Relaxed surfaces of HfTi3AlMg3N8 (R-3m)

Miller indices refer to the conventional cell with roughly a = 6.0 Å, c = 14.8 Å. A slab's termination, or an adsorbate's site, needn't be the most stable one. Unless it was free, the lattice is the bulk crystal's, which may come from another functional.

A (01-12) slab (3 Al, 3 Hf, 9 Mg, 24 N and 9 Ti atoms), relaxed in r2SCAN with the first 16 atoms held:
48
Lattice="6.0295 0 0 0 6.0881 0 0 0 25.8104" pbc="T T F"
Al 0 0.058 11.825
Ti 3.015 0.058 11.825
N 1.501 1.516 11.784
N 4.528 1.516 11.784
Mg 0 3.102 11.825
Hf 3.015 3.102 11.825
N 1.501 4.689 11.865
N 4.528 4.689 11.865
N 0 0.029 13.917
N 3.015 0.001 13.907
Mg 1.507 1.609 13.967
Mg 4.522 1.609 13.967
N 0 3.217 14.026
N 3.015 3.19 14.016
Ti 1.507 4.653 13.967
Ti 4.522 4.653 13.967
Mg 3.015 0.013 7.512
N 1.503 4.504 7.477
N 4.526 4.504 7.477
N 1.5 1.619 7.554
N 4.53 1.619 7.554
Hf 0 6.066 7.566
Ti 0 3.058 7.697
Al 3.015 3.118 7.681
N 0 3.01 9.606
N 3.015 3.024 9.648
N 0 0.077 9.66
N 3.015 0.119 9.719
Ti 1.542 1.531 9.693
Ti 4.487 1.531 9.693
Mg 1.517 4.614 9.69
Mg 4.513 4.614 9.69
Hf 0 0.091 16.119
Mg 3.015 0.099 16.11
Ti 0 3.199 16.101
Al 3.015 3.193 16.119
N 1.511 4.618 16.071
N 4.518 4.618 16.071
N 1.523 1.706 16.168
N 4.507 1.706 16.168
Ti 1.549 1.685 18.14
Ti 4.48 1.685 18.14
N 0 0.247 18.23
N 0 3.091 18.221
N 3.015 3.116 18.171
Mg 1.533 4.711 18.301
Mg 4.497 4.711 18.301
N 3.015 0.288 18.354
